Relaxed surfaces of TlIr15La16O48 (P-1)

Miller indices refer to the conventional cell with roughly a = 11.7 Å, b = 11.3 Å, c = 11.0 Å, alpha = 60.9°, beta = 90.0°, gamma = 58.8°. A slab's termination, or an adsorbate's site, needn't be the most stable one. Unless it was free, the lattice is the bulk crystal's, which may come from another functional.

A (011) slab (30 Ir, 32 La, 96 O and 2 Tl atoms), relaxed in r2SCAN with the first 80 atoms held:
160
Lattice="11.3054 0 0 -5.1162 10.0932 0 0 0 33.0326" pbc="T T F"
O 7.289 2.235 12.288
O 1.864 2.584 12.297
O 4.938 7.596 12.3
O -0.911 7.314 12.354
O 3.375 0.036 12.725
O 6.487 5.049 12.723
O 10.221 2.049 12.752
O 2.027 7.088 12.752
La 5.816 9.823 12.835
La 5.737 0.473 12.915
La 2.749 4.776 12.907
La -2.49 5.509 12.9
O 4.608 2.79 13.326
O 0.146 4.777 13.301
O -3.65 7.817 13.307
O 3.246 9.824 13.316
Ir 2.888 1.736 13.881
Ir 8.477 1.755 13.913
Ir 5.952 6.725 13.883
Ir 0.309 6.766 13.938
O 1.191 0.741 14.423
O 8.665 3.744 14.529
O 4.237 5.713 14.537
O 0.471 8.765 14.547
La -0.024 3.049 14.932
La -2.089 8.74 14.922
La 6.089 3.722 14.954
La 3.064 8.038 14.964
O 5.444 8.348 15.008
O 6.779 1.415 15.125
O 2.371 3.391 15.102
O -1.411 6.437 15.116
O 3.884 0.868 15.501
O 9.644 1.279 15.5
O 6.988 5.935 15.512
O 1.517 6.22 15.529
Tl 0 0 16.187
Ir 5.653 0 16.187
Ir -2.558 5.047 16.187
Ir 3.095 5.047 16.187
O 4.672 3.873 16.846
O -0.799 4.159 16.862
O -3.455 8.814 16.874
O 2.305 9.225 16.873
O -0.589 8.678 17.249
O 7.601 3.657 17.258
O 3.819 6.702 17.272
O 0.746 1.745 17.366
La 3.126 2.055 17.41
La 0.1 6.371 17.42
La 6.213 7.044 17.443
La 8.278 1.353 17.452
O 5.719 1.329 17.827
O 1.952 4.38 17.837
O -2.476 6.35 17.845
O 4.998 9.353 17.951
Ir 5.881 3.327 18.437
Ir 0.238 3.369 18.491
Ir -2.288 8.339 18.462
Ir 3.301 8.357 18.493
O 1.581 7.303 19.048
O 2.943 0.269 19.058
O 9.839 2.276 19.067
O 6.043 5.316 19.073
La 0.373 0.27 19.539
La 8.679 4.585 19.474
La 3.44 5.317 19.467
La 0.452 9.62 19.459
O 4.162 3.006 19.622
O -4.032 8.044 19.622
O 2.814 10.057 19.649
O -0.298 5.044 19.651
O 7.1 2.779 20.02
O 1.251 2.498 20.074
O 4.325 7.509 20.077
O -1.1 7.858 20.086
Ir 3.019 1.615 20.7
Ir 8.671 1.615 20.7
Ir 0.461 6.662 20.7
Ir 6.113 6.662 20.7
O 9.826 0.685 8.267
O 4.377 0.995 8.272
O 1.632 5.739 8.277
O 7.489 6.062 8.269
O 1.431 0.305 8.446
La 5.306 3.105 8.431
La 0.176 3.956 8.436
La -2.888 8.166 8.436
La 3.257 8.984 8.44
O 9.134 3.64 8.457
O 4.529 5.353 8.461
O 0.91 8.672 8.481
O 7.065 1.072 8.815
O 2.784 3.301 8.812
O -1.13 6.127 8.825
O 5.874 8.344 8.803
Ir 11.132 0.067 9.537
Ir 5.514 0.123 9.563
Ir 2.927 5.117 9.558
Ir 8.618 5.174 9.552
O 0.07 2.133 10.093
O 6.883 4.016 10.077
O 3.16 7.18 10.104
O -1.326 9.067 10.102
La 2.641 1.399 10.217
La 8.7 2.059 10.214
La 5.745 6.443 10.213
La 0.488 7.104 10.253
O 5.006 1.853 10.659
O 1.16 4.783 10.664
O -3.19 6.895 10.672
O 4.249 9.827 10.66
O -3.99 9.639 11.041
O -1.659 4.252 11.07
O 4.221 4.609 11.067
O 1.431 9.304 11.083
Ir 0.065 3.42 11.708
Ir 5.744 3.442 11.698
Ir -2.474 8.494 11.714
Ir 3.155 8.467 11.719
O 4.828 0.854 21.268
O 1.974 5.415 21.345
O 10.206 0.375 21.398
O 7.843 5.738 21.405
O 9.39 3.333 21.721
O 4.894 5.363 21.702
O 1.153 8.334 21.733
O 1.825 0.246 21.772
La -2.559 8.006 21.901
La 3.47 8.694 21.904
La 0.466 3.66 21.956
La 5.762 3.108 22.083
O 7.555 0.954 22.323
O 3.106 2.911 22.283
O -0.762 6.093 22.33
O 6.129 7.899 22.347
Ir 3.219 4.908 22.937
Ir 0.594 10.073 22.874
Ir -2.415 4.882 23.035
Ir -5.013 9.947 22.987
O 0.264 1.778 23.531
O -1.08 9.123 23.47
O 3.133 6.845 23.581
O 7.479 3.644 23.714
La 2.865 1.261 23.891
O 5.187 1.592 23.934
La 9.151 1.879 23.904
La 0.656 7.139 23.934
O 4.745 4.374 24.18
La 5.398 6.538 24.165
O 4.936 9.119 24.297
O 2.131 4.051 24.395
O -2.735 6.177 24.417
O -1.315 4.053 24.531
O 1.482 9.353 24.534
O -3.805 9.456 24.526
Ir 0.444 4.467 24.959
Ir -3.255 7.786 24.98
Ir 3.259 9.497 25.01
Tl 6.043 3.006 25.717

A (011) slab (30 Ir, 32 La, 96 O and 2 Tl atoms), relaxed in r2SCAN with the first 84 atoms held:
160
Lattice="11.3054 0 0 -5.1162 10.0932 0 0 0 33.6912" pbc="T T F"
Ir 0.076 3.431 12.333
Ir 5.728 3.431 12.333
Ir -2.482 8.478 12.333
Ir 3.17 8.478 12.333
O 7.289 2.235 12.946
O 1.864 2.584 12.956
O -0.911 7.314 13.013
O 4.938 7.596 12.959
O 3.375 0.036 13.384
O 10.221 2.049 13.41
O 6.487 5.049 13.382
O 2.027 7.088 13.41
La 5.816 9.823 13.494
La 5.737 0.473 13.574
La 2.749 4.776 13.565
La -2.49 5.509 13.559
O 4.608 2.79 13.985
O 0.146 4.777 13.96
O -3.65 7.817 13.966
O 3.246 9.824 13.974
Ir 2.888 1.736 14.539
Ir 5.952 6.725 14.541
Ir 8.477 1.755 14.571
Ir 0.309 6.766 14.596
O 1.191 0.741 15.081
O 8.665 3.744 15.187
O 4.237 5.713 15.195
O 0.471 8.765 15.205
La -0.024 3.049 15.59
La 6.089 3.722 15.612
La 3.064 8.038 15.622
La -2.089 8.74 15.58
O 5.444 8.348 15.667
O 6.779 1.415 15.784
O 2.371 3.391 15.761
O -1.411 6.437 15.775
O 3.884 0.868 16.159
O 9.644 1.279 16.159
O 6.988 5.935 16.171
O 1.517 6.22 16.187
Tl 0 0 16.846
Ir 5.653 0 16.846
Ir -2.558 5.047 16.846
Ir 3.095 5.047 16.846
O 4.672 3.873 17.504
O -0.799 4.159 17.52
O -3.455 8.814 17.532
O 2.305 9.225 17.532
O 7.601 3.657 17.917
O 3.819 6.702 17.931
O -0.589 8.678 17.907
O 0.746 1.745 18.025
La 8.278 1.353 18.111
La 3.126 2.055 18.069
La 0.1 6.371 18.079
La 6.213 7.044 18.101
O 5.719 1.329 18.486
O 1.952 4.38 18.496
O -2.476 6.35 18.504
O 4.998 9.353 18.61
Ir 5.881 3.327 19.095
Ir 0.238 3.369 19.15
Ir -2.288 8.339 19.12
Ir 3.301 8.357 19.152
O 2.943 0.269 19.717
O 9.839 2.276 19.725
O 6.043 5.316 19.732
O 1.581 7.303 19.706
La 8.679 4.585 20.132
La 3.44 5.317 20.126
La 0.452 9.62 20.118
La 0.373 0.27 20.198
O 4.162 3.006 20.281
O -0.298 5.044 20.31
O -4.032 8.044 20.281
O 2.814 10.057 20.307
O 1.251 2.498 20.733
O 7.1 2.779 20.678
O 4.325 7.509 20.735
O -1.1 7.858 20.745
Ir 3.019 1.615 21.358
Ir 8.671 1.615 21.358
Ir 0.461 6.662 21.358
Ir 6.113 6.662 21.358
Tl 0.142 7.175 7.329
Ir 2.882 0.633 8.066
Ir 8.521 1.932 8.449
O 9.752 0.379 8.456
O 4.652 0.866 8.461
O 1.14 0.533 8.598
O 8.766 3.721 8.65
O 1.652 5.857 8.742
O 7.338 6.008 8.867
La 3.449 8.36 8.87
La 5.164 3.396 9.086
La 0.339 4.002 9.136
O 4.504 5.582 9.079
La -3.011 7.999 9.143
O 1.013 8.532 9.056
O 7.493 0.58 9.402
O -1.105 6.106 9.364
O 5.86 8.274 9.421
O 2.75 3.265 9.494
Ir 5.651 0.113 10.038
Ir 11.091 0.083 9.981
Ir 8.596 5.077 10.067
Ir 2.897 5.161 10.207
O -0.026 2.157 10.639
O 6.838 4.011 10.661
O -1.308 9.168 10.675
O 3.137 7.174 10.771
La 5.764 6.398 11.015
La 0.459 7.171 11.005
La 2.646 1.407 11.097
O 5.024 1.866 11.123
La 8.755 1.964 11.281
O 1.091 4.842 11.268
O -3.133 6.737 11.326
O 4.468 9.82 11.347
O -4.03 9.695 11.565
O -1.694 4.213 11.678
O 4.195 4.638 11.739
O 1.412 9.378 11.7
O 10.19 0.45 21.994
O 4.751 0.798 21.954
O 1.983 5.465 22.018
O 7.89 5.79 22.04
O 9.324 3.321 22.23
O 1.899 0.275 22.423
La 0.342 3.707 22.406
O 4.887 5.307 22.4
O 1.249 8.218 22.407
La 5.655 3.016 22.698
La 3.642 8.663 22.819
O 7.501 1.017 22.884
La -2.528 7.983 22.874
O 3.011 2.854 23.015
O 6.19 8.018 23.018
O -0.634 6.039 23.056
Ir 0.724 9.975 23.45
Ir 0.123 0.092 23.614
Ir -2.414 4.827 23.589
Ir 3.193 4.906 23.625
O -0.25 1.962 24.147
O 7.288 3.851 24.223
O 3.353 6.774 24.31
O -0.817 8.972 24.275
La 3.185 1.038 24.619
O 5.568 1.472 24.627
La 5.995 6.055 24.61
La 0.965 7.165 24.593
O 4.665 9.893 24.623
O -2.975 6.395 24.651
O 4.612 4.266 24.815
O 1.973 9.23 24.808
La 8.281 1.613 24.904
O -3.648 9.667 24.91
O -1.525 3.941 25.141
O 1.891 4.457 25.083
Ir 0.356 3.473 25.226

A (100) slab (30 Ir, 32 La, 96 O and 2 Tl atoms), relaxed in r2SCAN with the first 84 atoms held:
160
Lattice="10.9385 0 0 -5.4445 9.908 0 0 0 34.6453" pbc="T T F"
Ir 0 3.531 12.571
Ir 5.47 3.531 12.571
Ir -2.722 8.485 12.571
Ir 2.747 8.485 12.571
O -1.009 9.521 13.239
O 4.453 9.503 13.29
La 2.851 1.681 13.403
La 8.318 1.697 13.422
O -2.169 6.782 13.635
O 3.344 6.773 13.579
O 3.756 3.868 13.732
O 6.447 4.934 13.741
O -1.715 3.892 13.755
O 1.036 4.926 13.764
O 0.563 2.041 13.898
O 6.068 2.079 13.904
La 0.125 7.157 14.029
La 5.608 7.13 14.114
O -3.747 9.23 14.241
O 1.708 9.238 14.236
Ir -0.006 0.349 14.948
Ir 5.442 0.379 14.904
Ir -2.781 5.263 14.928
Ir 2.781 5.295 14.911
O 3.723 1.373 15.632
O 9.221 1.369 15.651
La -0.111 3.435 15.8
La 5.324 3.441 15.774
O -0.61 8.622 15.887
O 1.811 6.699 16.031
O 4.93 8.559 15.998
O -1.129 5.591 16.077
O 4.471 5.668 16.122
O 7.185 6.672 16.15
O 2.181 3.829 16.274
O 7.597 3.798 16.281
La 2.666 8.953 16.447
La -2.9 8.922 16.475
O 1.009 1.091 16.625
O 6.477 1.079 16.608
Ir 2.723 2.108 17.323
Ir 8.192 2.108 17.323
Tl 0.001 7.062 17.323
Ir 5.47 7.062 17.323
O -1.031 3.138 18.037
O 4.437 3.125 18.021
La -2.665 5.172 18.198
La 2.902 5.203 18.17
O 3.265 0.388 18.371
O 8.788 0.419 18.364
O 3.755 7.453 18.495
O -4.47 8.456 18.523
O 6.009 5.566 18.647
O -1.81 7.426 18.615
O 1.13 8.534 18.569
La 5.556 0.782 18.845
O 0.612 5.503 18.758
La 0.122 0.776 18.871
O 1.723 2.844 19.013
O 7.163 2.847 18.995
Ir 0.004 3.837 19.741
Ir 5.452 3.868 19.697
Ir -2.78 8.829 19.735
Ir 2.782 8.862 19.718
O -1.707 4.887 20.41
O 3.749 4.895 20.404
La 5.332 6.995 20.531
La -0.123 6.967 20.617
O -0.622 2.137 20.741
O 4.883 2.176 20.747
O 1.69 0.349 20.914
O 7.161 0.324 20.89
O -1.035 9.198 20.881
O 4.492 9.191 20.904
O 2.17 7.343 21.011
O -3.343 7.352 21.067
La 2.594 2.536 21.243
La 8.066 2.519 21.223
O 1.01 4.604 21.406
O 6.487 4.622 21.355
Ir -0.024 0.686 22.074
Ir 5.445 0.686 22.074
Ir -2.746 5.64 22.074
Ir 2.723 5.64 22.074
Tl -0.135 0.417 7.443
Ir 5.618 0.364 8.439
O 6.886 1.645 8.583
O 9.348 2.764 8.586
O -1.178 5.941 8.633
O 4.466 6.025 8.706
La -2.603 7.954 8.743
O 0.266 8.293 8.703
La 2.931 7.769 8.8
Ir 8.416 4.361 8.918
O 3.029 3.321 9.028
O 6.063 8.367 9.149
O 9.096 0.223 9.184
O 3.749 0.264 9.16
La 5.209 3.798 9.245
O 1.012 1.401 9.259
La 0.569 3.742 9.251
O 7.256 5.941 9.446
O 1.634 5.936 9.491
Ir 8.27 1.843 10.04
Ir 2.753 1.724 10.233
Ir -0.057 6.811 10.168
Ir 5.576 6.727 10.252
O -1.81 7.709 10.894
O 3.786 7.656 10.941
La 5.366 9.854 10.975
O -0.409 5.045 11.203
La -0.073 9.781 11.2
O 4.542 2.142 11.318
O 4.91 5.003 11.257
O -1.095 2.119 11.443
O 1.721 3.152 11.402
O 7.641 0.348 11.489
O 7.205 3.129 11.457
O 2.167 0.252 11.574
La 2.617 5.379 11.714
La -2.786 5.311 11.759
O 1.028 7.513 11.835
O 6.56 7.438 11.946
O -1.118 6.668 22.743
O 4.405 6.699 22.741
La -2.657 8.805 22.917
O 3.331 3.91 23.027
O -2.134 3.97 23.009
La 2.819 8.742 22.957
O 9.251 1.015 23.194
O 3.771 1.036 23.262
O 6.51 2.004 23.267
O 1.058 2.06 23.272
O 0.507 9.146 23.395
O -4.936 9.211 23.461
O 7.2 6.325 23.733
O 1.674 6.521 23.698
La 0.175 4.255 23.819
La 5.576 4.255 23.761
Ir 8.296 2.478 24.33
Ir -0.123 7.428 24.413
Ir 5.514 7.404 24.37
Ir 2.843 2.539 24.467
O 3.895 8.328 25.097
O -1.895 8.001 25.162
O 4.566 2.741 25.344
La 10.441 0.571 25.361
La 5.786 0.671 25.362
O -0.996 2.821 25.361
O 7.319 3.808 25.434
O 2.022 4.069 25.404
O 4.929 5.832 25.439
O 8.019 0.918 25.537
O -0.58 5.802 25.467
La 2.619 6.301 25.836
O 2.485 1.281 25.893
La -2.868 5.845 25.876
O 1.003 8.173 25.856
O -4.35 8.048 25.977
Ir -2.916 9.415 26.011

A (10-1) slab (30 Ir, 32 La, 96 O and 2 Tl atoms), relaxed in r2SCAN with the first 74 atoms held:
160
Lattice="11.3158 0 0 -0.1521 11.3283 0 0 0 31.7848" pbc="T T F"
O 6.454 1.993 12.06
O 0.731 7.64 12.073
Ir 5.355 5.9 12.305
Ir 5.42 0.223 12.359
Ir 11.073 0.194 12.414
Ir 2.556 3.047 12.36
Ir 8.214 3.047 12.36
Ir 11.007 5.871 12.361
Ir 2.48 8.711 12.36
Ir 8.138 8.711 12.36
O 4.228 9.782 12.646
O 9.973 4.101 12.66
O 3.711 1.342 12.825
O 7.064 4.754 12.815
O 9.306 7.009 12.808
O 1.341 10.399 12.846
O 4.13 4.31 12.889
O 9.701 9.94 12.949
La 2.536 5.84 13.948
La 8.299 0.173 13.999
La 5.531 2.873 14.155
O 5.234 6.655 14.197
La 11.151 8.55 14.176
O 1.802 3.195 14.311
O 7.429 8.856 14.333
O 5.911 0.292 14.413
O 10.91 0.967 14.351
O 8.136 2.53 14.409
O 0.175 5.949 14.414
O 2.418 8.22 14.415
La 7.842 6.274 14.536
La 2.172 0.615 14.568
La 5.039 9.04 14.714
La 10.749 3.317 14.756
O 3.449 10.548 15.817
O 4.021 2.147 15.924
O 6.331 4.276 15.931
O 9.182 4.851 15.854
O 9.644 7.816 15.903
O 0.477 10.071 15.889
O 3.22 5.001 16.072
O 8.921 10.755 16.069
Ir 5.188 0.43 16.377
Ir 10.845 0.43 16.377
Ir 2.268 3.237 16.374
Ir 8.009 3.21 16.387
Tl 5.111 6.094 16.377
Ir 10.769 6.094 16.377
Ir 2.214 8.978 16.367
Ir 7.955 8.951 16.38
O 1.302 1.433 16.684
O 7.003 7.187 16.682
O 3.892 7.912 16.823
O 6.202 10.041 16.83
O 6.774 1.64 16.937
O 9.745 2.117 16.865
O 0.578 4.372 16.851
O 1.041 7.337 16.899
La 5.183 3.148 18.04
La 10.79 8.871 17.998
La 8.203 0.245 18.186
La 2.381 5.914 18.217
O 4.464 0.568 18.341
O 7.805 3.968 18.339
O 10.048 6.239 18.34
O 2.087 9.658 18.345
O 2.794 3.332 18.421
O 8.421 8.993 18.442
O 10.628 11.221 18.402
La 10.388 3.638 18.578
O 4.989 5.533 18.556
La 4.692 9.315 18.599
La 2.076 0.686 18.754
La 7.687 6.348 18.805
Tl 10.834 0.082 6.819
O 7.1 4.522 7.286
Ir 3.862 1.135 7.464
O 4.748 2.634 7.466
Ir 5.773 5.772 7.504
Ir 8.485 3.342 7.626
Ir 10.177 5.122 7.648
O 4.196 6.719 7.589
O 9.26 6.678 7.576
Ir 5.582 10.886 7.928
O 2.428 0.269 8.013
O 4.454 9.438 7.983
O 0.211 4.111 8.191
Ir 8.281 8.168 8.172
O 9.766 9.525 8.196
O 9.555 2.003 8.314
O 6.908 0.878 8.441
O 6.817 6.916 8.624
Ir 3.267 8.116 8.597
O 7.06 9.593 8.783
O 1.829 6.961 9.041
La 5.698 2.627 9.901
La -0.033 8.342 9.894
La 8.703 11.053 9.899
La 3.083 5.281 10.139
O 2.53 9.234 10.245
O 3.198 2.856 10.407
La 10.695 3.268 10.411
O 8.225 3.497 10.424
O 10.473 5.807 10.438
O 4.875 0.21 10.466
O 5.471 5.003 10.468
La 8.02 5.886 10.533
La 5.314 9.064 10.521
O 11.102 10.881 10.464
La 2.459 0.338 10.584
O 8.94 8.624 10.584
O 9.399 1.357 11.806
O 0.936 1.833 11.797
O 1.384 4.715 11.804
O 3.613 6.996 11.835
O 6.588 7.478 11.772
O 7.023 10.441 11.817
O 0.492 2.249 19.822
O 8.846 1.772 19.911
O 0.925 5.211 19.936
O 6.061 7.9 19.944
O 6.549 10.846 19.95
O 3.161 7.383 19.972
O 5.945 2.402 20.147
O 0.264 8.108 20.112
Ir 4.997 0.61 20.378
Ir 10.586 0.68 20.389
Ir 7.674 3.431 20.402
Ir 2.036 3.488 20.42
Ir 10.573 6.377 20.398
Ir 2.036 9.081 20.368
Ir 7.69 9.133 20.438
Ir 4.877 6.252 20.501
O 9.432 4.6 20.619
O 3.793 10.162 20.626
O 3.198 1.739 20.85
O 8.809 7.422 20.839
O 0.881 10.868 20.831
O 6.619 5.176 20.864
O 9.281 10.365 20.993
O 3.66 4.656 21.067
La 7.89 0.613 22.036
La 2.061 6.187 22.071
O 10.275 1.482 22.249
O 1.22 3.782 22.279
O 2.188 8.593 22.349
O 5.487 0.456 22.36
O 7.538 2.905 22.359
O 11.08 6.531 22.356
O 7.065 9.2 22.405
La 11.061 9.237 22.443
La 4.813 2.878 22.481
O 4.82 6.927 22.472
La 4.678 9.281 22.517
La 7.383 6.627 22.606
La 1.513 1.224 22.766
La 10.038 3.97 22.757
O 3.338 2.13 23.773
O 8.646 5.362 23.769
O 0.46 10.712 23.752

A (110) slab (30 Ir, 32 La, 96 O and 2 Tl atoms), relaxed in r2SCAN with the first 84 atoms held:
160
Lattice="10.9385 0 0 -5.4451 9.9196 0 0 0 34.6232" pbc="T T F"
Ir 2.747 1.421 12.566
Ir 8.216 1.421 12.566
Ir 0.024 6.381 12.566
Ir 5.494 6.381 12.566
O -1.689 5.366 13.222
O 3.778 5.351 13.251
La -0.121 3.287 13.398
La 5.383 3.26 13.4
O -0.574 8.074 13.574
O 4.931 8.08 13.613
O 9.93 1.044 13.74
O 1.718 0.031 13.753
O 7.216 0.013 13.755
O 4.463 1.032 13.757
O 2.152 2.904 13.886
O 7.674 2.919 13.913
La -2.824 7.722 14.079
La 2.643 7.708 14.1
O 6.529 5.638 14.245
O 1.002 5.663 14.245
Ir 2.712 4.62 14.9
Ir 8.275 4.646 14.927
Ir 0.052 9.52 14.916
Ir 5.5 9.571 14.933
O 4.365 3.614 15.545
O -0.974 3.593 15.632
La 2.828 1.461 15.751
La 8.395 1.497 15.773
O -2.101 6.346 15.96
O 3.324 6.295 15.985
O 1.058 8.145 16.128
O -4.404 8.199 16.131
O -1.658 9.181 16.113
O 3.797 9.188 16.119
O 6.105 1.02 16.229
O 0.564 1.144 16.258
La 0.163 5.935 16.456
La 5.618 6.025 16.458
O 1.74 3.854 16.601
O 7.305 3.976 16.592
Ir 0.025 2.842 17.312
Tl 5.494 2.842 17.312
Ir -2.698 7.802 17.312
Ir 2.771 7.802 17.312
O 3.683 1.709 18.031
O 9.248 1.831 18.022
La -0.075 9.579 18.166
La 5.38 9.669 18.167
O -0.515 4.541 18.366
O 4.883 4.665 18.394
O 1.746 6.416 18.504
O 7.201 6.423 18.51
O -0.992 7.405 18.493
O 4.485 7.459 18.495
O 2.219 9.31 18.639
O -3.295 9.258 18.663
La 2.593 4.187 18.85
La 8.16 4.223 18.872
O 1.023 2.092 18.991
O 6.623 2.071 19.078
Ir 2.713 1.038 19.696
Ir 8.276 1.064 19.723
Ir 0.043 6.033 19.691
Ir 5.491 6.084 19.707
O 4.459 0.046 20.379
O 9.986 0.022 20.378
La -2.571 7.882 20.545
La 2.9 7.896 20.523
O 3.313 2.765 20.71
O 8.836 2.781 20.737
O 1.058 4.64 20.883
O 6.525 4.653 20.866
O -1.669 5.653 20.87
O 3.772 5.672 20.868
O 0.612 7.525 21.01
O 6.117 7.53 21.049
La 0.171 2.398 21.225
La 5.605 2.424 21.223
O 1.739 0.318 21.402
O 7.209 0.334 21.372
Ir 2.772 4.263 22.057
Ir 8.241 4.263 22.057
Ir 0.049 9.223 22.057
Ir 5.518 9.223 22.057
Tl -0.083 0.268 7.48
Ir 2.601 4.596 8.464
O 3.828 8.759 8.585
O 1.329 3.322 8.692
O 2.324 6.505 8.725
La -0.328 7.028 8.744
La 5.451 6.959 8.8
O -1.728 8.905 8.761
O 5.15 1.621 9.132
O -3.23 6.586 9.14
La 7.756 1.21 9.229
O -0.818 1.648 9.169
O -0.827 4.702 9.192
O 4.479 4.692 9.162
La 2.961 1.143 9.336
O 7.169 3.483 9.301
O 1.093 8.878 9.43
O -4.383 9.097 9.503
Ir -0.028 3.153 10.131
Ir 2.739 7.974 10.121
Ir 5.475 3.215 10.263
Ir -2.789 8.156 10.304
La -2.587 4.968 10.818
O -0.991 7.172 10.939
O 4.559 7.18 10.908
O 3.089 9.799 11.148
La 2.853 5.107 11.219
O 1.083 1.739 11.346
O 3.684 2.801 11.333
O -2.118 9.845 11.337
O 6.496 1.796 11.42
O 9.329 2.857 11.492
O 0.612 4.646 11.516
O 6.03 4.702 11.586
La 0.202 9.444 11.65
La 5.454 9.59 11.58
O -3.815 7.407 11.94
O 1.748 7.353 11.88
O 3.86 8.177 22.684
O -1.662 8.248 22.789
La -0.086 6.104 22.929
La 5.438 6.101 22.904
O 5.027 1.08 23.021
O 1.727 2.858 23.161
O -0.983 3.801 23.154
O 10.336 0.827 23.286
O 4.434 3.976 23.294
O 2.247 5.749 23.349
La 2.771 0.7 23.356
O 7.158 3.006 23.436
O -3.152 5.79 23.407
O 1.048 8.329 23.684
La 7.842 0.765 23.793
O -4.32 8.708 23.785
Ir 0.055 2.473 24.427
Ir 2.872 7.471 24.381
Ir 5.325 2.48 24.514
Ir -2.695 7.494 24.5
O -1.063 6.517 25.116
O 4.706 7.034 25.132
La -2.195 4.324 25.291
La 2.426 4.445 25.336
O 9.323 1.976 25.443
O 3.527 2.231 25.356
O 6.005 0.841 25.49
O 0.209 4.172 25.469
O 2.97 9.113 25.537
La 5.2 9.485 25.518
La 0.434 8.458 25.928
O -2.277 8.832 25.942
O 1.042 1.581 26.014
O 5.55 3.783 25.953
Ir 5.699 5.571 25.988
O 7.263 6.644 26.029
O 1.885 6.655 25.964
Ir 2.753 0.666 26.198
